Relaxed structures: Pnma Ni2Si(001) on P63/mmc V2GaC(0001)

4 cells of Ni2Si(001) on 10 of V2GaC(0001), with [100] along [1-100]; the film is strained by +2.7% and −1.6% in the plane and −0.1% along its normal. The learned potential PET-MAD placed the film on the substrate, for up to three pairs of terminations. DFT then relaxed up to 6 Å on each side of the interface, with the rest of the substrate held and the rest of the film rigid, and the same atoms of each slab alone.

The interface (20 C, 20 Ga, 64 Ni, 32 Si and 40 V atoms), relaxed in r2SCAN+rVV10:
176
Lattice="0 5.0438 0 -14.5602 0 0 0 0 38.4" pbc="T T F"
Ga -11.647 1.687 6.558
Ga -8.735 1.687 6.558
Ga -5.823 1.687 6.558
Ga -2.911 1.687 6.558
Ga 0.001 1.687 6.558
Ga -13.103 4.208 6.558
Ga -10.191 4.208 6.558
Ga -7.279 4.208 6.558
Ga -4.367 4.208 6.558
Ga -1.455 4.208 6.558
V -13.104 0.843 8.643
V -10.192 0.843 8.643
V -7.28 0.843 8.643
V -4.368 0.843 8.643
V -1.456 0.843 8.643
V -11.648 3.365 8.643
V -8.736 3.365 8.643
V -5.824 3.365 8.643
V -2.912 3.365 8.643
V 0 3.365 8.643
C -11.65 0.003 9.744
C -8.738 0.003 9.744
C -5.826 0.003 9.744
C -2.914 0.003 9.744
C -0.002 0.003 9.744
C -13.106 2.525 9.744
C -10.194 2.525 9.744
C -7.282 2.525 9.744
C -4.37 2.525 9.744
C -1.458 2.525 9.744
V -11.649 1.684 10.846
V -8.737 1.684 10.846
V -5.825 1.684 10.846
V -2.913 1.684 10.846
V -0.001 1.684 10.846
V -13.105 4.206 10.846
V -10.193 4.206 10.846
V -7.281 4.206 10.846
V -4.369 4.206 10.846
V -1.457 4.206 10.846
Ga -13.129 0.834 12.927
Ga -10.2 0.849 12.917
Ga -7.275 0.849 12.916
Ga -4.346 0.834 12.927
Ga -1.457 0.821 12.941
Ga -11.665 3.373 12.922
Ga -8.737 3.378 12.906
Ga -5.81 3.373 12.922
Ga -2.897 3.355 12.949
Ga -0.017 3.355 12.949
V -11.668 1.682 14.986
V -8.737 1.72 14.98
V -5.807 1.682 14.986
V -13.116 4.202 15.031
V -10.181 4.202 14.998
V -7.294 4.202 14.998
V -4.359 4.202 15.031
V -2.894 1.641 15.056
V -0.021 1.642 15.056
V -1.457 4.204 15.071
C -11.64 0 16.081
C -5.834 0 16.081
C -13.115 2.507 16.123
C -4.36 2.507 16.123
C -10.189 2.553 16.082
C -7.286 2.553 16.082
C -8.737 5.031 16.079
C -14.556 0.001 16.192
C -2.919 0.001 16.192
C -1.457 2.469 16.166
V -10.171 0.862 17.113
V -7.303 0.862 17.113
V -2.901 3.313 17.213
V -0.014 3.313 17.213
V -11.651 3.36 17.187
V -5.824 3.36 17.187
V -13.046 0.846 17.252
V -4.429 0.846 17.251
V -1.457 0.813 17.425
V -8.737 3.386 17.366
Ni -10.786 4.622 19.014
Ni -6.69 4.621 19.014
Ni -14.081 4.647 19.055
Ni -3.396 4.647 19.055
Si -10.664 2.107 19.18
Si -6.812 2.108 19.18
Si -14.232 1.861 19.262
Si -3.244 1.862 19.262
Ni -8.738 0.953 19.432
Ni -1.458 3.176 19.768
Ni -12.463 3.158 20.016
Ni -5.014 3.158 20.017
Ni -8.738 3.453 19.964
Ni -1.458 0.635 20.462
Ni -12.365 0.696 20.56
Ni -5.112 0.696 20.56
Si -10.457 4.505 21.209
Si -7.02 4.505 21.209
Si -14.198 4.422 21.254
Si -3.279 4.422 21.254
Ni -10.487 2.068 21.485
Ni -6.99 2.068 21.485
Ni -14.219 2.107 21.553
Ni -3.257 2.107 21.553
Ni -12.331 3.806 22.398
Ni -5.146 3.806 22.398
Ni -1.458 3.779 22.395
Ni -8.738 3.699 22.457
Si -8.738 1.435 22.763
Si -12.355 1.546 22.755
Si -5.121 1.546 22.754
Si -1.458 1.487 22.763
Ni -14.183 0.229 23.418
Ni -10.547 0.219 23.4
Ni -6.93 0.219 23.4
Ni -3.293 0.229 23.418
Ni -10.566 2.719 24.05
Ni -6.91 2.719 24.05
Ni -14.195 2.737 24.056
Ni -3.282 2.737 24.056
Si -12.378 4.038 24.655
Si -8.738 4.038 24.655
Si -5.098 4.038 24.655
Si -1.458 4.038 24.655
Ni -12.378 1.262 25.036
Ni -8.738 1.262 25.036
Ni -5.098 1.262 25.036
Ni -1.458 1.262 25.036
Ni -14.198 4.624 25.888
Ni -10.558 4.624 25.888
Ni -6.918 4.624 25.888
Ni -3.278 4.624 25.888
Si -14.198 1.848 26.268
Si -10.558 1.848 26.268
Si -6.918 1.848 26.268
Si -3.278 1.848 26.268
Ni -12.378 3.154 26.882
Ni -8.738 3.154 26.882
Ni -5.098 3.154 26.882
Ni -1.458 3.154 26.882
Ni -12.379 0.623 27.492
Ni -8.738 0.623 27.492
Ni -5.098 0.623 27.492
Ni -1.458 0.623 27.492
Si -14.198 4.401 28.178
Si -10.558 4.401 28.178
Si -6.918 4.401 28.178
Si -3.277 4.401 28.178
Ni -14.197 2.082 28.509
Ni -10.557 2.082 28.509
Ni -6.917 2.082 28.509
Ni -3.277 2.082 28.509
Ni -12.379 3.748 29.353
Ni -8.739 3.748 29.353
Ni -5.099 3.748 29.353
Ni -1.459 3.748 29.353
Si -12.377 1.401 29.7
Si -8.738 1.401 29.7
Si -5.098 1.401 29.7
Si -1.457 1.401 29.7
Ni -14.2 0.114 30.521
Ni -10.56 0.114 30.521
Ni -6.92 0.114 30.521
Ni -3.279 0.114 30.521
Ni -14.201 2.685 30.925
Ni -10.561 2.685 30.925
Ni -6.921 2.685 30.925
Ni -3.281 2.685 30.925
Si -12.379 3.943 31.646
Si -8.739 3.943 31.646
Si -5.099 3.943 31.646
Si -1.459 3.943 31.646
Ni -12.38 1.252 31.857
Ni -8.74 1.252 31.857
Ni -5.1 1.252 31.857
Ni -1.46 1.252 31.857

The strained slab of Pnma Ni2Si(001) alone (64 Ni and 32 Si atoms), relaxed in r2SCAN+rVV10:
96
Lattice="0 5.0438 0 -14.5602 0 0 0 0 25.92" pbc="T T F"
Ni -14.197 4.658 6.554
Ni -10.557 4.658 6.554
Ni -6.917 4.658 6.554
Ni -3.277 4.658 6.554
Si -14.197 1.948 6.781
Si -10.557 1.948 6.781
Si -6.917 1.948 6.781
Si -3.277 1.948 6.781
Ni -12.377 3.216 7.461
Ni -8.737 3.216 7.461
Ni -5.097 3.216 7.461
Ni -1.457 3.216 7.461
Ni -12.377 0.741 7.894
Ni -8.737 0.741 7.894
Ni -5.097 0.741 7.894
Ni -1.457 0.741 7.894
Si -14.197 4.45 8.71
Si -10.557 4.45 8.71
Si -6.917 4.45 8.71
Si -3.277 4.45 8.71
Ni -14.197 2.109 9.076
Ni -10.557 2.109 9.076
Ni -6.917 2.109 9.076
Ni -3.277 2.109 9.076
Ni -12.377 3.773 9.895
Ni -8.737 3.773 9.895
Ni -5.097 3.773 9.895
Ni -1.457 3.773 9.895
Si -12.377 1.483 10.264
Si -8.737 1.483 10.264
Si -5.097 1.483 10.264
Si -1.457 1.483 10.264
Ni -14.197 0.202 10.901
Ni -10.557 0.202 10.901
Ni -6.917 0.202 10.901
Ni -3.277 0.202 10.901
Ni -14.197 2.715 11.565
Ni -10.557 2.715 11.565
Ni -6.917 2.715 11.565
Ni -3.277 2.715 11.565
Si -12.377 4.012 12.155
Si -8.737 4.012 12.155
Si -5.097 4.012 12.155
Si -1.457 4.012 12.155
Ni -12.377 1.235 12.535
Ni -8.737 1.235 12.535
Ni -5.097 1.235 12.535
Ni -1.457 1.235 12.535
Ni -14.197 4.598 13.388
Ni -10.557 4.598 13.388
Ni -6.917 4.598 13.388
Ni -3.277 4.598 13.388
Si -14.197 1.822 13.768
Si -10.557 1.822 13.768
Si -6.917 1.822 13.768
Si -3.277 1.822 13.768
Ni -12.377 3.128 14.382
Ni -8.737 3.128 14.382
Ni -5.097 3.128 14.382
Ni -1.457 3.128 14.382
Ni -12.377 0.597 14.992
Ni -8.737 0.597 14.992
Ni -5.097 0.597 14.992
Ni -1.457 0.597 14.992
Si -14.196 4.375 15.677
Si -10.556 4.375 15.677
Si -6.916 4.375 15.677
Si -3.276 4.375 15.677
Ni -14.196 2.056 16.008
Ni -10.556 2.056 16.008
Ni -6.916 2.056 16.008
Ni -3.276 2.056 16.008
Ni -12.378 3.722 16.852
Ni -8.738 3.722 16.852
Ni -5.098 3.722 16.852
Ni -1.458 3.722 16.852
Si -12.376 1.375 17.2
Si -8.736 1.375 17.2
Si -5.096 1.375 17.2
Si -1.456 1.375 17.2
Ni -14.198 0.088 18.02
Ni -10.558 0.088 18.02
Ni -6.918 0.088 18.02
Ni -3.278 0.088 18.02
Ni -14.199 2.659 18.425
Ni -10.559 2.659 18.425
Ni -6.919 2.659 18.425
Ni -3.279 2.659 18.425
Si -12.378 3.917 19.145
Si -8.738 3.917 19.145
Si -5.098 3.917 19.145
Si -1.458 3.917 19.145
Ni -12.378 1.226 19.356
Ni -8.738 1.226 19.356
Ni -5.098 1.226 19.356
Ni -1.458 1.226 19.356

The interface (20 C, 20 Ga, 64 Ni, 32 Si and 40 V atoms), relaxed in r2SCAN+rVV10:
176
Lattice="0 5.0438 0 -14.5602 0 0 0 0 38.4" pbc="T T F"
Ga -11.647 1.687 6.576
Ga -8.735 1.687 6.576
Ga -5.823 1.687 6.576
Ga -2.911 1.687 6.576
Ga 0.001 1.687 6.576
Ga -13.103 4.208 6.576
Ga -10.191 4.208 6.576
Ga -7.279 4.208 6.576
Ga -4.367 4.208 6.576
Ga -1.455 4.208 6.576
V -13.104 0.843 8.661
V -10.192 0.843 8.661
V -7.28 0.843 8.661
V -4.368 0.843 8.661
V -1.456 0.843 8.661
V -11.648 3.365 8.661
V -8.736 3.365 8.661
V -5.824 3.365 8.661
V -2.912 3.365 8.661
V 0 3.365 8.661
C -11.65 0.003 9.762
C -8.738 0.003 9.762
C -5.826 0.003 9.762
C -2.914 0.003 9.762
C -0.002 0.003 9.762
C -13.106 2.525 9.762
C -10.194 2.525 9.762
C -7.282 2.525 9.762
C -4.37 2.525 9.762
C -1.458 2.525 9.762
V -11.649 1.684 10.864
V -8.737 1.684 10.864
V -5.825 1.684 10.864
V -2.913 1.684 10.864
V -0.001 1.684 10.864
V -13.105 4.206 10.864
V -10.193 4.206 10.864
V -7.281 4.206 10.864
V -4.369 4.206 10.864
V -1.457 4.206 10.864
Ga -13.15 0.846 12.902
Ga -10.151 0.846 12.901
Ga -8.672 3.35 12.926
Ga -0.068 3.349 12.927
Ga -11.65 3.367 12.886
Ga -7.234 0.835 12.97
Ga -4.37 0.846 13.008
Ga -1.505 0.835 12.971
Ga -5.799 3.36 12.988
Ga -2.94 3.36 12.988
V -11.651 1.678 14.892
V -13.149 4.168 14.923
V -10.153 4.168 14.922
V -8.712 1.681 15.012
V -0.029 1.682 15.014
V -5.822 1.705 15.143
V -2.919 1.706 15.143
V -7.251 4.184 15.093
V -1.49 4.184 15.095
V -4.37 4.194 15.172
C -11.651 4.982 15.887
C -13.102 2.503 16.042
C -10.199 2.503 16.041
C -14.527 5.012 16.092
C -8.775 5.012 16.09
C -7.306 2.545 16.231
C -1.435 2.545 16.233
C -4.371 2.564 16.314
C -5.85 5.042 16.25
C -2.892 5.043 16.251
V -12.989 0.809 17.054
V -10.312 0.81 17.053
V -11.65 3.342 17.056
V -7.403 0.846 17.241
V -1.338 0.846 17.242
V -4.371 0.867 17.309
V -14.491 3.353 17.27
V -8.81 3.353 17.267
V -5.873 3.381 17.477
V -2.869 3.381 17.479
Ni -13.792 0.742 19.102
Ni -9.517 0.74 19.102
Ni -6.064 0.738 19.143
Ni -2.683 0.738 19.143
Si -11.656 4.712 19.137
Si -7.832 4.408 19.309
Si -0.916 4.408 19.31
Ni -11.655 2.142 19.429
Si -4.374 4.393 19.36
Ni -4.374 2.247 19.736
Ni -7.878 2.252 19.672
Ni -0.872 2.252 19.674
Ni -9.892 3.847 20.449
Ni -13.418 3.848 20.45
Ni -6.15 3.858 20.684
Ni -2.599 3.858 20.684
Si -13.454 1.742 21.03
Si -9.856 1.742 21.029
Si -6.185 1.712 21.127
Si -2.565 1.712 21.127
Ni -11.655 0.316 21.49
Ni -8.052 0.329 21.506
Ni -0.698 0.33 21.507
Ni -4.375 0.343 21.594
Ni -11.655 2.84 22.183
Ni -8.033 2.851 22.25
Ni -4.375 2.851 22.316
Ni -0.718 2.852 22.251
Si -13.465 4.182 22.754
Si -9.845 4.182 22.753
Si -6.213 4.171 22.89
Si -2.538 4.172 22.89
Ni -13.462 1.383 23.246
Ni -9.849 1.383 23.246
Ni -6.204 1.364 23.296
Ni -2.547 1.364 23.297
Ni -11.655 4.744 24.046
Ni -8.05 4.759 24.071
Ni -4.375 4.758 24.101
Ni -0.701 4.759 24.071
Si -11.655 1.991 24.468
Si -8.015 1.991 24.468
Si -4.375 1.991 24.468
Si -0.735 1.991 24.468
Ni -13.476 3.297 25.082
Ni -9.835 3.297 25.082
Ni -6.195 3.297 25.082
Ni -2.555 3.297 25.082
Ni -13.475 0.775 25.737
Ni -9.835 0.775 25.737
Ni -6.195 0.775 25.737
Ni -2.555 0.775 25.737
Si -11.656 4.513 26.35
Si -8.016 4.513 26.35
Si -4.375 4.513 26.35
Si -0.735 4.513 26.35
Ni -11.656 2.245 26.73
Ni -8.016 2.245 26.73
Ni -4.376 2.245 26.73
Ni -0.735 2.245 26.73
Ni -13.477 3.898 27.573
Ni -9.837 3.898 27.573
Ni -6.197 3.898 27.573
Ni -2.557 3.898 27.573
Si -13.476 1.62 27.971
Si -9.836 1.62 27.971
Si -6.196 1.62 27.971
Si -2.556 1.62 27.971
Ni -11.657 0.317 28.57
Ni -8.017 0.317 28.57
Ni -4.377 0.317 28.57
Ni -0.737 0.317 28.57
Ni -11.657 2.831 29.173
Ni -8.017 2.831 29.173
Ni -4.377 2.831 29.173
Ni -0.737 2.831 29.173
Si -13.476 4.169 29.82
Si -9.836 4.169 29.82
Si -6.196 4.169 29.82
Si -2.555 4.169 29.82
Ni -13.476 1.34 30.251
Ni -9.836 1.34 30.251
Ni -6.196 1.34 30.251
Ni -2.556 1.34 30.251
Ni -11.657 4.779 31.062
Ni -8.017 4.779 31.062
Ni -4.377 4.779 31.062
Ni -0.737 4.779 31.062
Si -11.655 2.041 31.45
Si -8.015 2.041 31.45
Si -4.375 2.041 31.45
Si -0.735 2.041 31.45
Ni -13.476 3.269 31.856
Ni -9.836 3.269 31.856
Ni -6.195 3.269 31.856
Ni -2.555 3.269 31.856

The strained slab of Pnma Ni2Si(001) alone (64 Ni and 32 Si atoms), relaxed in r2SCAN+rVV10:
96
Lattice="0 5.0438 0 -14.5602 0 0 0 0 25.92" pbc="T T F"
Ni -13.477 0.79 6.507
Ni -9.841 0.79 6.507
Ni -6.196 0.79 6.507
Ni -2.561 0.79 6.507
Si -11.659 4.581 6.886
Si -8.018 4.586 6.886
Si -4.378 4.579 6.885
Si -0.739 4.585 6.886
Ni -11.659 2.295 7.316
Ni -8.019 2.294 7.314
Ni -4.378 2.294 7.316
Ni -0.739 2.294 7.314
Ni -13.479 3.892 8.111
Ni -9.838 3.892 8.111
Ni -6.2 3.892 8.111
Ni -2.558 3.892 8.111
Si -13.479 1.67 8.545
Si -9.838 1.671 8.545
Si -6.199 1.671 8.545
Si -2.558 1.67 8.545
Ni -11.658 0.326 9.17
Ni -8.019 0.326 9.171
Ni -4.379 0.326 9.169
Ni -0.738 0.326 9.171
Ni -11.659 2.86 9.813
Ni -8.018 2.86 9.813
Ni -4.379 2.86 9.813
Ni -0.739 2.86 9.812
Si -13.479 4.18 10.387
Si -9.839 4.18 10.387
Si -6.199 4.18 10.388
Si -2.559 4.18 10.388
Ni -13.479 1.399 10.79
Ni -9.839 1.399 10.79
Ni -6.199 1.399 10.79
Ni -2.559 1.399 10.79
Ni -11.659 4.767 11.643
Ni -8.019 4.767 11.643
Ni -4.379 4.767 11.643
Ni -0.739 4.767 11.643
Si -11.659 1.993 12.017
Si -8.019 1.993 12.017
Si -4.379 1.993 12.017
Si -0.739 1.993 12.017
Ni -13.479 3.299 12.631
Ni -9.839 3.299 12.631
Ni -6.199 3.299 12.631
Ni -2.559 3.299 12.631
Ni -13.479 0.777 13.286
Ni -9.839 0.777 13.286
Ni -6.199 0.777 13.286
Ni -2.558 0.777 13.286
Si -11.659 4.514 13.9
Si -8.019 4.514 13.9
Si -4.379 4.514 13.9
Si -0.739 4.514 13.9
Ni -11.659 2.247 14.28
Ni -8.019 2.247 14.28
Ni -4.379 2.247 14.28
Ni -0.739 2.247 14.28
Ni -13.48 3.899 15.123
Ni -9.84 3.899 15.123
Ni -6.2 3.899 15.123
Ni -2.56 3.899 15.123
Si -13.479 1.622 15.521
Si -9.839 1.622 15.521
Si -6.199 1.622 15.521
Si -2.559 1.622 15.521
Ni -11.66 0.319 16.12
Ni -8.02 0.319 16.12
Ni -4.38 0.319 16.12
Ni -0.74 0.319 16.12
Ni -11.66 2.832 16.723
Ni -8.02 2.832 16.723
Ni -4.38 2.832 16.723
Ni -0.74 2.832 16.723
Si -13.479 4.171 17.37
Si -9.839 4.171 17.37
Si -6.199 4.171 17.37
Si -2.559 4.171 17.37
Ni -13.479 1.342 17.8
Ni -9.839 1.342 17.8
Ni -6.199 1.342 17.8
Ni -2.559 1.342 17.8
Ni -11.66 4.781 18.612
Ni -8.02 4.781 18.612
Ni -4.38 4.781 18.612
Ni -0.74 4.781 18.612
Si -11.659 2.043 18.999
Si -8.019 2.043 18.999
Si -4.379 2.043 18.999
Si -0.739 2.043 18.999
Ni -13.479 3.271 19.405
Ni -9.839 3.271 19.405
Ni -6.199 3.271 19.405
Ni -2.559 3.271 19.405

The interface (20 C, 20 Ga, 64 Ni, 32 Si and 40 V atoms), relaxed in r2SCAN+rVV10:
176
Lattice="0 5.0438 0 -14.5602 0 0 0 0 38.4" pbc="T T F"
Ga -11.647 1.687 6.51
Ga -8.735 1.687 6.51
Ga -5.823 1.687 6.51
Ga -2.911 1.687 6.51
Ga 0.001 1.687 6.51
Ga -13.103 4.208 6.51
Ga -10.191 4.208 6.51
Ga -7.279 4.208 6.51
Ga -4.367 4.208 6.51
Ga -1.455 4.208 6.51
V -13.104 0.843 8.595
V -10.192 0.843 8.595
V -7.28 0.843 8.595
V -4.368 0.843 8.595
V -1.456 0.843 8.595
V -11.648 3.365 8.595
V -8.736 3.365 8.595
V -5.824 3.365 8.595
V -2.912 3.365 8.595
V 0 3.365 8.595
C -11.65 0.003 9.696
C -8.738 0.003 9.696
C -5.826 0.003 9.696
C -2.914 0.003 9.696
C -0.002 0.003 9.696
C -13.106 2.525 9.696
C -10.194 2.525 9.696
C -7.282 2.525 9.696
C -4.37 2.525 9.696
C -1.458 2.525 9.696
V -11.649 1.684 10.798
V -8.737 1.684 10.798
V -5.825 1.684 10.798
V -2.913 1.684 10.798
V -0.001 1.684 10.798
V -13.105 4.206 10.798
V -10.193 4.206 10.798
V -7.281 4.206 10.798
V -4.369 4.206 10.798
V -1.457 4.206 10.798
Ga -10.188 0.84 12.877
Ga -7.285 0.84 12.877
Ga -1.457 0.843 12.886
Ga -13.108 0.851 12.88
Ga -4.366 0.851 12.88
Ga -11.648 3.363 12.878
Ga -8.737 3.356 12.886
Ga -5.826 3.363 12.878
Ga -2.906 3.36 12.872
Ga -0.008 3.36 12.872
V -11.63 1.672 14.97
V -8.736 1.662 14.995
V -5.843 1.672 14.97
V -2.909 1.7 14.967
V -0.004 1.7 14.968
V -13.121 4.194 14.962
V -10.19 4.201 14.968
V -7.282 4.201 14.968
V -4.352 4.194 14.962
V -1.456 4.188 14.983
C -8.736 0.003 16.074
C -13.103 2.549 16.055
C -10.183 2.498 16.084
C -7.29 2.498 16.084
C -4.369 2.549 16.055
C -1.456 2.567 16.096
C -11.651 5.032 16.056
C -5.821 5.032 16.056
C -2.908 5.021 16.085
C -0.005 5.021 16.085
V -13.101 0.858 17.091
V -4.371 0.857 17.09
V -1.456 0.861 17.083
V -11.644 3.337 17.135
V -8.737 3.342 17.133
V -5.828 3.337 17.135
V -10.217 0.821 17.235
V -7.256 0.821 17.234
V -14.537 3.345 17.276
V -2.935 3.345 17.276
Si -12.57 4.502 19.04
Si -4.899 4.502 19.04
Si -8.734 4.798 19.05
Si -1.455 4.438 19.059
Ni -12.363 1.957 19.219
Ni -8.735 2.04 19.226
Ni -5.107 1.957 19.219
Ni -1.454 1.932 19.29
Ni -10.556 3.724 19.869
Ni -6.913 3.724 19.872
Ni -14.238 3.581 20.179
Ni -3.232 3.58 20.179
Si -14.181 1.312 20.424
Si -3.288 1.312 20.423
Si -10.547 1.436 20.437
Si -6.922 1.435 20.437
Ni -12.343 0.129 21.161
Ni -8.735 0.144 21.205
Ni -5.125 0.129 21.161
Ni -1.454 0.141 21.193
Ni -12.359 2.641 21.739
Ni -5.11 2.641 21.739
Ni -8.735 2.659 21.721
Ni -1.454 2.631 21.807
Si -10.552 3.933 22.29
Si -6.917 3.933 22.291
Si -14.187 3.927 22.402
Si -3.281 3.927 22.402
Ni -14.183 1.161 22.729
Ni -10.551 1.171 22.721
Ni -6.918 1.171 22.721
Ni -3.286 1.161 22.728
Ni -12.353 4.508 23.597
Ni -8.735 4.498 23.594
Ni -5.116 4.508 23.598
Ni -1.454 4.513 23.617
Si -12.37 1.736 23.959
Si -8.735 1.734 23.955
Si -5.099 1.736 23.959
Si -1.454 1.721 23.969
Ni -14.195 3.031 24.575
Ni -10.555 3.031 24.575
Ni -6.915 3.031 24.575
Ni -3.275 3.031 24.575
Ni -14.194 0.509 25.23
Ni -10.555 0.509 25.23
Ni -6.914 0.509 25.23
Ni -3.274 0.509 25.23
Si -12.375 4.246 25.844
Si -8.735 4.246 25.844
Si -5.095 4.246 25.844
Si -1.454 4.246 25.844
Ni -12.375 1.979 26.224
Ni -8.735 1.979 26.224
Ni -5.095 1.979 26.224
Ni -1.455 1.979 26.224
Ni -14.195 3.624 27.064
Ni -10.555 3.624 27.064
Ni -6.915 3.624 27.064
Ni -3.275 3.624 27.064
Si -14.194 1.346 27.438
Si -10.554 1.346 27.438
Si -6.914 1.346 27.438
Si -3.274 1.346 27.438
Ni -12.376 0.028 28.065
Ni -8.736 0.028 28.065
Ni -5.096 0.028 28.065
Ni -1.456 0.028 28.065
Ni -12.374 2.554 28.711
Ni -8.734 2.554 28.711
Ni -5.094 2.554 28.711
Ni -1.454 2.554 28.711
Si -14.194 3.874 29.319
Si -10.554 3.874 29.319
Si -6.914 3.874 29.319
Si -3.274 3.874 29.319
Ni -14.195 1.086 29.649
Ni -10.555 1.086 29.649
Ni -6.915 1.086 29.649
Ni -3.275 1.086 29.649
Ni -12.375 4.441 30.574
Ni -8.735 4.441 30.574
Ni -5.095 4.441 30.574
Ni -1.455 4.441 30.574
Si -12.375 1.649 31.135
Si -8.735 1.649 31.135
Si -5.095 1.649 31.135
Si -1.455 1.649 31.135
Ni -14.196 2.971 31.384
Ni -10.556 2.971 31.384
Ni -6.916 2.971 31.384
Ni -3.276 2.971 31.384
Ni -14.195 0.411 31.907
Ni -10.555 0.411 31.907
Ni -6.915 0.411 31.907
Ni -3.275 0.411 31.907

The strained slab of Pnma Ni2Si(001) alone (64 Ni and 32 Si atoms), relaxed in r2SCAN+rVV10:
96
Lattice="0 5.0438 0 -14.5602 0 0 0 0 25.92" pbc="T T F"
Si -12.375 4.441 6.479
Si -8.735 4.44 6.48
Si -5.094 4.441 6.479
Si -1.455 4.441 6.479
Ni -12.375 1.969 6.808
Ni -8.735 1.969 6.808
Ni -5.095 1.969 6.808
Ni -1.455 1.969 6.808
Ni -14.195 3.627 7.572
Ni -10.555 3.627 7.572
Ni -6.914 3.627 7.572
Ni -3.275 3.627 7.572
Si -14.195 1.343 7.933
Si -10.555 1.343 7.933
Si -6.915 1.343 7.933
Si -3.275 1.343 7.933
Ni -12.375 0.101 8.644
Ni -8.735 0.101 8.644
Ni -5.095 0.101 8.644
Ni -1.455 0.101 8.644
Ni -12.375 2.638 9.261
Ni -8.735 2.638 9.261
Ni -5.095 2.638 9.261
Ni -1.455 2.638 9.261
Si -10.555 3.939 9.85
Si -6.915 3.939 9.85
Si -14.195 3.939 9.85
Si -3.275 3.939 9.85
Ni -14.195 1.179 10.224
Ni -10.555 1.179 10.225
Ni -6.915 1.179 10.224
Ni -3.275 1.179 10.224
Ni -12.375 4.534 11.101
Ni -8.735 4.534 11.101
Ni -5.095 4.534 11.101
Ni -1.455 4.534 11.101
Si -12.375 1.755 11.465
Si -8.735 1.755 11.465
Si -5.095 1.755 11.465
Si -1.455 1.755 11.465
Ni -14.195 3.06 12.077
Ni -10.555 3.06 12.077
Ni -6.915 3.06 12.077
Ni -3.275 3.06 12.077
Ni -14.195 0.538 12.732
Ni -10.555 0.538 12.732
Ni -6.915 0.538 12.732
Ni -3.275 0.538 12.732
Si -12.375 4.275 13.346
Si -8.735 4.275 13.346
Si -5.095 4.275 13.346
Si -1.455 4.275 13.346
Ni -12.375 2.008 13.726
Ni -8.735 2.008 13.726
Ni -5.095 2.008 13.726
Ni -1.455 2.008 13.726
Ni -14.196 3.653 14.566
Ni -10.556 3.653 14.566
Ni -6.916 3.653 14.566
Ni -3.276 3.653 14.566
Si -14.195 1.375 14.94
Si -10.555 1.375 14.94
Si -6.915 1.375 14.94
Si -3.275 1.375 14.94
Ni -12.377 0.058 15.567
Ni -8.737 0.058 15.567
Ni -5.097 0.058 15.567
Ni -1.457 0.058 15.567
Ni -12.375 2.584 16.213
Ni -8.735 2.584 16.213
Ni -5.095 2.584 16.213
Ni -1.455 2.584 16.213
Si -14.195 3.903 16.821
Si -10.555 3.903 16.821
Si -6.915 3.903 16.821
Si -3.275 3.903 16.821
Ni -14.196 1.115 17.151
Ni -10.556 1.115 17.151
Ni -6.916 1.115 17.151
Ni -3.276 1.115 17.151
Ni -12.376 4.471 18.076
Ni -8.736 4.471 18.076
Ni -5.096 4.471 18.076
Ni -1.456 4.471 18.076
Si -12.376 1.678 18.637
Si -8.736 1.678 18.637
Si -5.096 1.678 18.637
Si -1.456 1.678 18.637
Ni -14.196 3 18.886
Ni -10.556 3 18.886
Ni -6.916 3 18.886
Ni -3.276 3 18.886
Ni -14.195 0.44 19.409
Ni -10.555 0.44 19.409
Ni -6.915 0.44 19.409
Ni -3.275 0.44 19.409
